Relaxed structures from a DFT study of interstitial H near the interface of amorphous Al2O3 on amorphous In3GaZn2O8

They can include metastable forms and reference structures, such as a clean host or a free molecule. Learned potentials proposed many of the starting structures, and made any amorphous part.

A periodic cell (Al52Ga10HIn30O158Zn20, charge -1), relaxed in r2SCAN:
271
Lattice="11 0 0 0 11 0 0 0 26.1985" pbc="T T T"
O 0.389 10.13 0.203
In 8.309 3.505 0.316
O 7.539 9.445 0.26
In 2.54 3.746 0.612
O 5.578 7.111 0.619
Zn 3.578 0.37 0.784
Zn 6.918 0.202 0.853
O 9.269 5.184 0.986
Ga 5.74 5.219 1.064
In 3.501 7.447 1.104
In 9.403 9.145 1.128
O 5.962 3.167 1.159
O 1.355 7.77 1.182
O 3.858 5.205 1.42
In 0.12 6.062 1.435
Zn 0.039 2.472 1.591
O 9.172 2.262 1.71
O 3.289 9.697 1.733
O 3.292 2.061 1.916
Zn 1.351 9.753 1.964
O 1.042 4.003 2.273
O 9.433 7.5 2.429
O 5.845 0.108 2.465
O 0.857 0.834 2.561
O 8.841 10.56 2.579
Zn 8.472 5.716 2.685
In 5.322 2.124 2.819
O 6.544 5.615 2.76
O 3.958 7.273 3.164
Zn 4.113 5.191 3.42
Ga 10.327 0.135 3.507
Ga 2.335 1.575 3.471
Zn 8.852 2.754 3.529
O 0.578 6.536 3.615
O 0.231 9.473 3.621
In 4.301 9.487 3.563
O 7.153 1.983 3.954
O 9.44 4.525 4.017
Ga 10.185 7.741 4.134
O 4.709 3.542 4.219
O 6.161 8.933 4.223
In 7.269 10.716 4.186
O 3.568 0.416 4.266
In 0.648 4.455 4.318
Zn 2.326 7.145 4.288
O 10.021 1.53 4.611
In 6.426 6.89 4.571
O 2.657 5.311 4.827
O 1.77 2.607 4.884
O 8.539 7.15 5.034
O 2.952 8.756 5.194
Zn 1.176 9.508 5.366
In 6.315 2.9 5.648
O 8.848 10.185 5.591
O 6.856 5.012 5.692
O 10.851 8.116 5.892
O 6.353 0.516 6.007
Zn 4.311 0.527 6.052
In 8.964 5.006 6.074
In 3.147 3.918 6.205
O 0.116 4.878 6.302
O 5.14 6.926 6.252
In 9.155 1.066 6.495
Zn 1.181 1.614 6.515
O 4.516 2.396 6.626
O 8.123 2.974 6.773
O 1.177 10.687 6.846
In 8.885 8.429 6.867
Zn 0.391 6.594 7.082
In 3.899 8.282 7.104
Zn 5.867 5.502 7.33
O 10.611 2.057 7.474
O 4.305 10.316 7.596
O 2.121 2.857 7.727
O 9.365 6.438 7.663
O 1.808 7.796 7.823
O 7.152 8.751 7.98
In 6.436 10.782 8.025
O 4.172 4.736 8.078
Ga 0.933 9.495 8.2
O 8.364 0.582 8.413
In 3.981 2.562 8.716
O 10.172 9.159 8.729
O 5.944 1.743 8.942
In 7.779 2.805 8.886
O 6.828 4.849 8.927
In 0.366 3.032 9.095
O 4.38 8.045 9.217
Zn 8.65 5.611 9.269
O 9.454 3.874 9.742
Zn 2.28 7.531 9.776
O 1.809 9.646 9.827
In 6.55 8.166 9.914
In 3.958 10.112 9.865
O 3.253 1.06 9.956
In 4.793 5.229 10.06
In 9.237 0.124 10.232
O 6.085 10.214 10.189
O 10.876 1.329 10.325
O 1.839 3.792 10.336
Ga 10.135 8.078 10.289
O 0.487 6.888 10.44
O 8.485 7.223 10.401
Zn 1.514 0.446 10.654
O 4.585 3.273 10.742
Zn 5.932 1.682 10.946
O 7.944 1.73 10.903
O 3.173 6.347 11.031
O 5.995 6.506 11.166
O 9.848 9.528 11.481
Ga 2.937 2.84 11.596
In 1.332 5.354 11.744
In 9.242 2.965 11.944
O 3.728 9.562 11.993
Zn 7.874 6.432 12.158
O 2.092 1.337 12.303
In 4.452 7.487 12.31
O 0.013 3.748 12.479
O 7.974 4.569 12.603
O 5.317 1.244 12.703
O 6.212 8.573 12.694
O 2.825 4.181 12.847
Zn 5.52 10.358 12.791
O 9.955 1.267 13.251
Ga 9.912 9.033 13.288
O 8.68 7.646 13.463
Ga 0.771 1.484 13.551
O 0.427 5.978 13.562
In 2.48 9.559 13.656
O 0.625 8.554 13.754
O 3.345 7.575 14
Ga 5.875 2.08 14.222
O 5.642 3.923 14.236
Al 0.119 4.325 14.173
Al 7.516 4.234 14.277
Zn 3.746 4.468 14.427
O 7.698 2.438 14.458
O 1.345 0.039 14.583
In 7.133 8.531 14.593
O 6.329 10.468 14.673
O 0.847 2.816 14.786
Al 0.733 7.13 14.825
O 9.378 9.936 14.84
O 9.521 4.497 15.007
H 1.673 4.934 15.043
In 9.141 1.088 15.224
O 7.296 5.691 15.367
O 3.09 9.451 15.736
O 10.199 7.251 15.822
O 5.236 1.584 15.942
O 4.026 5.798 15.911
Al 9.013 5.922 15.942
Al 3.598 7.663 15.85
O 5.622 7.691 15.939
O 1.867 6.999 16.166
Al 6.123 0.067 16.291
Al 9.766 8.944 16.299
Al 1.788 10.542 16.262
O 2.989 3.478 16.362
Al 5.748 5.858 16.382
Al 1.198 2.62 16.518
Al 2.278 5.212 16.559
O 8.077 8.489 16.647
O 7.795 0.406 16.8
O 10.341 2.003 16.758
O 2.006 1.126 16.955
Al 4.519 2.867 16.991
O 0.271 9.725 16.954
O 0.549 4.226 17.176
O 5.717 4.186 17.23
O 5.491 9.857 17.414
Al 9.763 3.545 17.456
O 8.875 5.139 17.534
Al 6.532 8.281 17.49
O 8.001 2.872 17.867
O 3.837 7.771 17.853
O 6.607 6.412 17.97
Al 7.251 4.458 18.112
O 2.571 10.252 18.286
Al 7.9 1.211 18.362
O 2.479 5.332 18.356
Al 4.074 9.415 18.351
O 4.196 2.002 18.48
Al 0.815 9.614 18.691
Al 2.516 1.125 18.752
O 1.409 2.554 18.916
Al 2.685 6.958 18.907
Al 1.096 4.369 19.05
O 6.462 0.59 19.217
O 1.3 7.986 19.177
O 10.118 3.465 19.276
O 6.81 8.552 19.258
O 10.134 9.081 19.312
O 9.293 0.872 19.41
O 0.016 5.726 19.523
O 0.741 0.189 19.619
Al 10.853 1.848 19.591
Al 7.198 6.82 19.686
O 7.469 4.745 19.883
Al 10.649 7.428 19.936
Al 5.049 1.529 19.976
Al 9.409 5.028 20.023
O 8.901 6.806 20.07
O 4.522 9.374 20.157
Al 6.373 9.995 20.31
Al 9.471 10.346 20.299
O 3.337 0.877 20.445
O 3.43 6.783 20.507
O 1.855 4.314 20.883
O 5.918 6.408 20.874
O 5.881 2.843 20.956
O 7.96 10.191 21.112
O 0.398 1.902 21.341
Al 6.104 4.656 21.297
Al 4.806 7.779 21.273
O 5.548 0.362 21.438
Al 0.922 0.19 21.499
Al 3.767 10.468 21.517
Al 2.944 5.506 21.609
O 2.051 9.826 21.589
O 9.753 4.679 21.746
O 0.133 7.431 21.656
O 10.386 10.399 21.792
O 6.15 8.769 21.986
Al 1.39 3.101 22.075
O 4.355 4.58 22.195
Al 6.425 1.708 22.271
Al 1.687 8.154 22.408
Al 0.145 5.763 22.562
O 3.626 8.276 22.58
O 8.117 2.146 22.704
Al 7.556 9.494 22.675
O 7.147 4.781 22.82
O 1.927 6.325 22.787
Al 8.708 3.877 22.917
O 2.777 2.396 22.982
O 0.701 4.074 23.315
O 3.947 10.888 23.346
O 0.994 0.412 23.486
Al 4.128 3.408 23.511
O 8.985 8.852 23.506
Al 10.453 9.975 23.48
O 5.567 2.369 23.691
O 7.03 10.971 23.657
Al 2.632 0.878 23.904
O 0.745 8.79 23.893
O 10.141 5.957 24.006
O 5.009 6.397 24.086
Al 8.345 1.212 24.245
Al 6.552 5.708 24.237
Al 4.125 7.855 24.206
Al 5.374 10.735 24.391
Al 9.297 7.367 24.499
O 9.79 0.28 24.599
O 9.287 3.504 24.561
O 7.579 7.051 24.846
O 5.369 9.033 24.832
Al 10.982 4.096 24.909
O 3.998 3.393 25.29
Al 0.488 0.706 25.367
O 2.812 8.034 25.355
O 2.318 0.774 25.593
Al 5.664 2.574 25.609
O 6.575 4.551 25.575
O 7.434 1.746 25.664
Al 1.02 8.443 25.659
O 5.164 0.735 25.845
O 0.36 2.455 25.819
Al 6.551 8.154 25.829
O 10.246 7.849 25.892
O 1.055 5.036 25.982

A periodic cell (Al52Ga10HIn30O158Zn20, net moment 1 μB), relaxed in r2SCAN:
271
Lattice="11 0 0 0 11 0 0 0 26.1985" pbc="T T T"
O 7.543 9.48 0.247
O 0.337 10.07 0.208
In 8.227 3.527 0.416
In 2.547 3.752 0.648
O 5.537 7.16 0.614
Zn 6.961 0.249 0.833
Zn 3.599 0.348 0.782
O 9.219 5.196 1.002
Ga 5.722 5.27 1.052
In 3.465 7.46 1.111
In 9.398 9.118 1.091
O 5.966 3.193 1.16
O 1.315 7.734 1.165
O 3.845 5.224 1.419
In 0.089 6.027 1.435
Zn 0.041 2.432 1.641
O 9.173 2.254 1.723
O 3.266 9.681 1.738
O 3.282 2.05 1.907
Zn 1.331 9.725 1.966
O 1.026 3.997 2.278
O 5.85 0.125 2.428
O 9.432 7.501 2.414
O 0.853 0.798 2.572
O 8.843 10.547 2.562
Zn 8.448 5.743 2.712
In 5.315 2.129 2.813
O 6.517 5.633 2.755
O 3.949 7.266 3.169
Zn 4.116 5.199 3.422
Ga 10.307 0.108 3.526
Ga 2.333 1.551 3.466
Zn 8.861 2.755 3.546
O 0.56 6.526 3.626
O 0.222 9.449 3.624
In 4.285 9.479 3.566
O 7.151 1.994 3.947
O 9.431 4.534 4.02
Ga 10.179 7.746 4.124
In 7.255 10.722 4.148
O 4.69 3.539 4.227
O 6.148 8.947 4.223
O 3.589 0.42 4.259
In 0.632 4.453 4.337
Zn 2.313 7.137 4.288
O 10.038 1.531 4.618
In 6.39 6.902 4.567
O 2.637 5.306 4.827
O 1.765 2.592 4.876
O 8.519 7.146 5.016
O 2.952 8.742 5.193
Zn 1.171 9.486 5.36
O 8.85 10.184 5.546
In 6.319 2.894 5.649
O 6.828 5.01 5.691
O 10.831 8.117 5.9
O 6.372 0.535 6.011
Zn 4.313 0.526 6.05
In 8.938 5.046 6.062
In 3.164 3.886 6.158
O 0.082 4.847 6.346
O 5.149 6.962 6.284
In 9.105 1.065 6.467
Zn 1.184 1.568 6.476
O 4.519 2.386 6.648
O 8.159 2.998 6.771
In 8.848 8.449 6.835
O 1.32 10.654 6.831
Zn 0.379 6.597 7.077
In 3.877 8.309 7.11
Zn 5.844 5.506 7.321
O 10.652 1.757 7.578
O 4.302 10.343 7.623
O 2.09 2.873 7.698
O 9.352 6.487 7.662
O 1.776 7.821 7.852
O 7.16 8.797 8.017
In 6.402 10.809 8.043
O 4.163 4.721 8.093
Ga 0.928 9.538 8.206
O 8.31 0.621 8.401
In 3.945 2.584 8.728
O 10.156 9.261 8.787
In 7.753 2.809 8.868
O 6.829 4.853 8.929
O 5.901 1.772 8.979
In 0.352 3.028 8.994
Zn 8.631 5.65 9.242
O 4.354 8.085 9.246
O 9.484 3.907 9.676
Zn 2.327 7.608 9.773
In 6.543 8.201 9.933
O 1.776 9.73 9.852
In 3.923 10.164 9.876
O 3.218 1.12 10.01
In 4.851 5.229 10.033
In 9.268 0.118 10.163
Ga 10.12 8.128 10.304
O 6.037 10.239 10.265
O 1.815 3.697 10.355
O 8.495 7.232 10.433
O 10.804 1.465 10.482
O 0.515 6.981 10.491
Zn 1.466 0.535 10.675
O 4.58 3.317 10.828
O 7.957 1.736 10.891
Zn 5.952 1.716 10.97
O 3.177 6.33 11
O 6.008 6.503 11.182
In 1.339 5.352 11.518
Ga 2.961 2.861 11.648
O 9.887 9.54 11.556
In 9.336 3.002 11.774
O 3.689 9.501 12.012
Zn 7.864 6.362 12.145
In 4.458 7.456 12.303
O 2.115 1.382 12.362
O 10.835 4.246 12.463
O 7.982 4.501 12.601
O 5.287 1.22 12.7
O 6.205 8.565 12.71
Zn 5.522 10.345 12.707
O 2.753 4.298 12.926
Ga 9.922 8.898 13.305
O 10.051 1.594 13.377
O 8.677 7.533 13.527
In 2.431 9.381 13.64
Ga 0.864 1.395 13.662
O 0.614 8.221 13.735
H 1.825 5.114 13.875
O 3.361 7.438 14.025
Ga 5.904 1.971 14.232
O 5.685 3.832 14.191
Al 10.898 4.091 14.198
Al 7.522 4.173 14.273
Zn 3.945 4.5 14.363
O 1.03 5.468 14.401
O 7.687 2.387 14.536
In 7.111 8.529 14.58
O 1.281 10.864 14.566
O 6.374 10.499 14.671
O 0.977 2.843 14.78
O 9.44 9.906 14.816
O 9.427 4.476 15.053
Al 0.772 7.079 15.077
In 9.138 1.06 15.239
O 7.251 5.654 15.359
O 3.075 9.361 15.7
O 4.045 5.749 15.922
O 10.2 7.217 15.891
Al 3.659 7.625 15.88
O 5.615 7.668 15.942
O 5.24 1.555 15.963
Al 8.931 5.953 15.967
Al 6.153 0.053 16.312
O 3.004 3.512 16.32
O 1.949 6.921 16.331
Al 9.755 8.945 16.319
Al 1.831 10.488 16.276
Al 5.765 5.84 16.417
Al 1.239 2.629 16.562
O 8.071 8.438 16.615
O 10.39 2.054 16.71
Al 2.369 5.177 16.719
O 7.842 0.359 16.822
O 2.059 1.108 16.875
O 0.29 9.683 16.94
Al 4.529 2.85 16.986
O 0.636 4.312 17.074
O 5.725 4.165 17.24
Al 9.771 3.571 17.416
O 5.492 9.832 17.395
O 8.87 5.147 17.545
Al 6.528 8.266 17.498
O 8.033 2.864 17.845
O 3.885 7.741 17.891
O 6.611 6.407 17.972
Al 7.254 4.432 18.133
O 2.591 10.23 18.214
Al 7.907 1.211 18.369
Al 4.096 9.397 18.372
O 4.189 2.014 18.478
O 2.55 5.292 18.472
Al 2.528 1.108 18.729
Al 0.83 9.61 18.687
O 1.419 2.566 18.784
Al 2.706 6.96 18.954
Al 1.093 4.374 19.094
O 6.452 0.602 19.179
O 10.187 3.49 19.205
O 1.32 7.994 19.177
O 6.815 8.556 19.252
O 10.142 9.097 19.284
O 9.322 0.877 19.382
Al 10.875 1.848 19.542
O 0.02 5.758 19.455
O 0.793 0.211 19.553
Al 7.194 6.822 19.702
O 7.482 4.748 19.881
Al 10.649 7.441 19.922
Al 5.055 1.55 19.991
Al 9.415 5.046 19.97
O 8.905 6.819 20.043
O 4.517 9.372 20.156
Al 6.36 10.002 20.311
Al 9.458 10.35 20.282
O 3.325 0.881 20.422
O 3.409 6.796 20.564
O 1.813 4.315 20.906
O 5.908 6.406 20.873
O 5.894 2.846 20.976
O 7.951 10.226 21.09
O 0.427 1.909 21.274
Al 6.108 4.651 21.328
Al 4.804 7.775 21.318
O 5.545 0.378 21.402
Al 0.942 0.198 21.475
O 2.051 9.823 21.549
Al 3.77 10.482 21.507
O 9.813 4.647 21.648
Al 2.916 5.505 21.648
O 0.123 7.438 21.637
O 10.398 10.412 21.748
O 6.149 8.797 21.978
Al 1.344 3.104 22.102
O 4.337 4.583 22.206
Al 6.484 1.689 22.319
Al 1.673 8.163 22.402
Al 0.083 5.766 22.544
O 3.6 8.294 22.595
O 8.146 2.293 22.697
Al 7.527 9.586 22.68
O 7.154 4.862 22.834
O 1.863 6.311 22.814
O 2.74 2.422 23.009
Al 8.785 4.092 22.983
O 0.611 4.053 23.346
O 3.953 10.92 23.312
O 0.997 0.426 23.436
Al 10.425 10.008 23.447
Al 4.116 3.412 23.521
O 8.951 8.908 23.489
O 6.997 0.092 23.58
O 5.56 2.398 23.695
O 9.792 5.894 23.789
Al 2.627 0.873 23.894
O 0.716 8.811 23.87
O 4.965 6.435 24.065
Al 6.512 5.764 24.241
Al 4.106 7.905 24.224
Al 8.521 1.516 24.277
Al 9.209 7.384 24.439
Al 5.383 10.801 24.369
O 9.81 0.331 24.578
O 9.309 3.36 24.607
O 7.511 7.117 24.849
O 5.349 9.095 24.826
Al 0.034 3.86 24.98
O 3.977 3.396 25.301
Al 0.506 0.615 25.38
O 2.779 8.042 25.354
O 2.322 0.634 25.57
Al 5.653 2.587 25.603
O 6.553 4.602 25.576
Al 0.985 8.408 25.636
O 7.434 1.787 25.666
O 5.158 0.769 25.838
O 10.228 7.776 25.813
Al 6.514 8.216 25.841
O 0.423 2.339 25.873
O 0.991 4.964 25.971

A periodic cell (Al52Ga10HIn30O158Zn20, charge -1), relaxed in r2SCAN:
271
Lattice="11 0 0 0 11 0 0 0 26.1985" pbc="T T T"
O 7.55 9.478 0.23
O 0.351 10.061 0.177
In 8.204 3.524 0.447
O 5.52 7.158 0.593
In 2.556 3.738 0.667
Zn 3.61 0.343 0.785
Zn 6.991 0.258 0.833
O 9.228 5.188 0.983
O 5.967 3.18 1.149
Ga 5.72 5.272 1.053
In 3.447 7.454 1.106
O 1.297 7.723 1.139
In 9.397 9.091 1.104
O 3.848 5.218 1.418
In 0.104 5.996 1.454
O 9.163 2.234 1.722
Zn 0.037 2.391 1.656
O 3.269 9.669 1.724
O 3.287 2.032 1.91
Zn 1.332 9.717 1.963
O 1.022 3.97 2.264
O 5.867 0.12 2.405
O 9.454 7.471 2.415
O 0.858 0.768 2.581
O 8.861 10.524 2.565
O 6.534 5.631 2.736
Zn 8.468 5.714 2.721
In 5.327 2.115 2.819
O 3.927 7.261 3.156
Zn 4.146 5.203 3.438
Ga 2.347 1.517 3.48
Ga 10.316 0.063 3.568
Zn 8.877 2.719 3.564
O 0.583 6.494 3.616
O 0.245 9.415 3.63
In 4.29 9.447 3.568
O 7.16 1.965 3.954
O 9.45 4.505 4.016
Ga 10.205 7.713 4.138
O 4.723 3.536 4.219
O 6.174 8.918 4.176
In 7.271 10.699 4.163
O 3.617 0.393 4.261
In 0.658 4.42 4.339
Zn 2.323 7.117 4.323
O 10.045 1.504 4.631
In 6.442 6.888 4.591
O 2.659 5.282 4.828
O 1.788 2.568 4.882
O 8.561 7.125 5.03
O 2.976 8.725 5.218
Zn 1.195 9.469 5.378
O 8.891 10.156 5.556
In 6.341 2.879 5.658
O 6.865 4.992 5.694
O 10.879 8.074 5.908
O 6.403 0.491 6.029
Zn 4.351 0.491 6.06
In 8.972 4.997 6.082
In 3.18 3.883 6.192
O 0.116 4.821 6.337
O 5.181 6.943 6.285
In 9.132 1.029 6.507
Zn 1.212 1.557 6.506
O 4.543 2.36 6.634
O 8.162 2.964 6.796
In 8.907 8.419 6.877
O 1.267 10.634 6.859
Zn 0.41 6.553 7.101
In 3.901 8.269 7.139
Zn 5.887 5.493 7.335
O 10.654 1.864 7.538
O 2.134 2.837 7.725
O 9.379 6.433 7.678
O 4.327 10.322 7.653
O 1.81 7.758 7.882
O 7.183 8.775 8.018
O 4.2 4.702 8.087
In 6.449 10.789 8.072
Ga 0.934 9.464 8.213
O 8.369 0.592 8.474
In 4.001 2.547 8.719
O 10.187 9.134 8.793
In 7.804 2.794 8.907
O 5.948 1.725 8.994
In 0.369 3.006 9.043
O 6.859 4.843 8.953
Zn 8.668 5.63 9.284
O 4.375 8.034 9.261
O 9.509 3.901 9.775
Zn 2.341 7.527 9.821
O 1.799 9.687 9.845
In 6.574 8.142 9.919
In 3.925 10.139 9.868
In 4.871 5.224 10.047
O 3.211 1.126 10.058
In 9.211 0.115 10.325
O 6.048 10.175 10.323
O 1.781 3.655 10.405
Ga 10.187 8.066 10.354
O 10.8 1.43 10.493
O 8.539 7.196 10.491
O 0.582 6.921 10.612
Zn 1.42 0.438 10.674
O 4.607 3.292 10.772
Zn 5.994 1.835 11.013
O 7.97 1.803 10.976
O 3.236 6.285 11.071
O 6.042 6.487 11.231
Ga 2.981 2.674 11.568
O 9.938 9.476 11.619
In 1.45 5.271 11.698
In 9.376 3.073 11.891
O 3.698 9.455 11.989
Zn 7.878 6.372 12.208
O 2.086 1.215 12.367
In 4.499 7.442 12.352
Zn 5.568 10.33 12.476
O 5.26 1.185 12.674
O 10.808 4.398 12.681
O 7.951 4.508 12.704
O 6.242 8.576 12.762
O 2.756 4.022 12.854
O 10.015 1.494 13.342
Ga 9.956 8.819 13.358
Ga 0.83 1.352 13.646
In 2.443 9.4 13.634
O 8.685 7.473 13.656
O 0.636 8.16 13.824
O 3.376 7.504 14.054
O 5.527 3.711 14.239
Ga 5.868 1.815 14.265
Al 7.274 4.101 14.258
Al 0.109 4.204 14.385
Zn 3.729 4.375 14.379
O 7.641 2.375 14.562
In 7.146 8.648 14.604
O 1.233 10.82 14.583
O 6.413 10.623 14.7
O 0.957 2.742 14.824
O 9.412 9.873 14.836
O 1.273 5.419 14.855
In 9.141 1.067 15.237
Al 0.818 7.068 15.201
O 9.63 4.391 15.365
O 7.25 5.517 15.418
O 3.129 9.42 15.723
O 4.001 5.762 15.88
Al 3.679 7.664 15.881
O 5.638 7.654 15.926
O 5.223 1.54 16.038
Al 8.931 5.93 15.973
O 10.214 7.205 16.012
O 2.97 3.499 16.326
Al 1.818 10.472 16.262
Al 6.18 0.079 16.372
Al 5.709 5.824 16.4
Al 9.744 8.945 16.35
O 1.977 7.095 16.51
Al 1.246 2.573 16.593
Al 2.281 5.217 16.555
O 8.056 8.454 16.647
O 10.402 1.989 16.786
O 7.877 0.37 16.855
O 2.085 1.068 16.904
Al 4.493 2.858 16.998
O 0.28 9.693 16.962
O 0.622 4.261 17.157
Al 9.769 3.609 17.26
O 5.67 4.177 17.272
O 5.512 9.833 17.408
Al 6.504 8.246 17.496
O 8.886 5.217 17.638
O 8.032 2.917 17.787
O 3.972 7.751 17.912
O 6.596 6.393 17.971
Al 7.227 4.469 18.1
H 10.764 5.948 18.277
O 2.585 10.207 18.277
Al 7.911 1.273 18.362
O 2.517 5.298 18.387
Al 4.108 9.409 18.369
O 4.169 2.023 18.505
Al 2.54 1.077 18.743
Al 0.821 9.624 18.693
O 1.442 2.524 18.801
Al 2.677 6.978 18.838
Al 1.152 4.296 19.024
O 6.454 0.637 19.165
O 10.207 3.528 19.177
O 10.979 5.831 19.22
O 1.264 7.99 19.182
O 6.811 8.551 19.255
O 10.097 9.143 19.294
O 9.29 0.945 19.418
Al 10.858 1.868 19.512
O 0.752 0.211 19.562
Al 7.171 6.827 19.694
O 7.448 4.732 19.872
Al 9.316 4.989 19.914
Al 5.051 1.562 19.999
O 8.901 6.797 20.025
Al 10.579 7.539 19.954
O 4.519 9.391 20.153
Al 6.357 10.015 20.297
Al 9.445 10.418 20.293
O 3.301 0.888 20.448
O 3.369 6.821 20.495
O 1.721 4.383 20.86
O 5.882 6.403 20.853
O 5.888 2.848 20.984
O 7.94 10.241 21.087
O 0.415 1.926 21.259
Al 6.08 4.649 21.322
Al 4.784 7.786 21.271
O 5.539 0.384 21.387
Al 0.941 0.212 21.476
O 2.039 9.814 21.533
Al 3.761 10.484 21.506
O 9.821 4.679 21.584
Al 2.894 5.539 21.59
O 0.121 7.392 21.607
O 10.394 10.421 21.751
O 6.142 8.787 21.956
Al 1.321 3.131 22.076
O 4.295 4.591 22.153
Al 6.486 1.686 22.332
Al 1.678 8.167 22.389
Al 0.081 5.761 22.546
O 3.598 8.281 22.574
O 8.149 2.316 22.689
Al 7.501 9.595 22.672
O 7.145 4.88 22.813
O 1.86 6.312 22.797
O 2.721 2.465 22.989
Al 8.798 4.148 22.968
O 0.578 4.066 23.331
O 3.941 10.932 23.301
O 1.013 0.439 23.419
Al 10.405 10.008 23.446
Al 4.104 3.449 23.511
O 8.931 8.912 23.468
O 6.956 0.094 23.552
O 5.549 2.433 23.678
O 9.737 5.898 23.733
O 0.699 8.802 23.838
Al 2.632 0.912 23.885
O 4.937 6.399 24.046
Al 6.497 5.761 24.237
Al 4.099 7.882 24.21
Al 8.572 1.589 24.28
Al 9.18 7.389 24.422
Al 5.366 10.792 24.365
O 9.815 0.348 24.556
O 9.314 3.381 24.592
O 7.486 7.122 24.834
O 5.338 9.081 24.806
Al 0.041 3.841 24.989
O 3.965 3.4 25.29
O 2.764 8.03 25.326
Al 0.519 0.606 25.372
O 2.334 0.657 25.559
O 7.441 1.796 25.642
Al 5.65 2.59 25.589
O 6.547 4.599 25.566
Al 0.972 8.4 25.619
O 5.156 0.775 25.817
O 10.212 7.781 25.778
Al 6.504 8.223 25.842
O 0.403 2.321 25.869
O 1 4.953 25.959
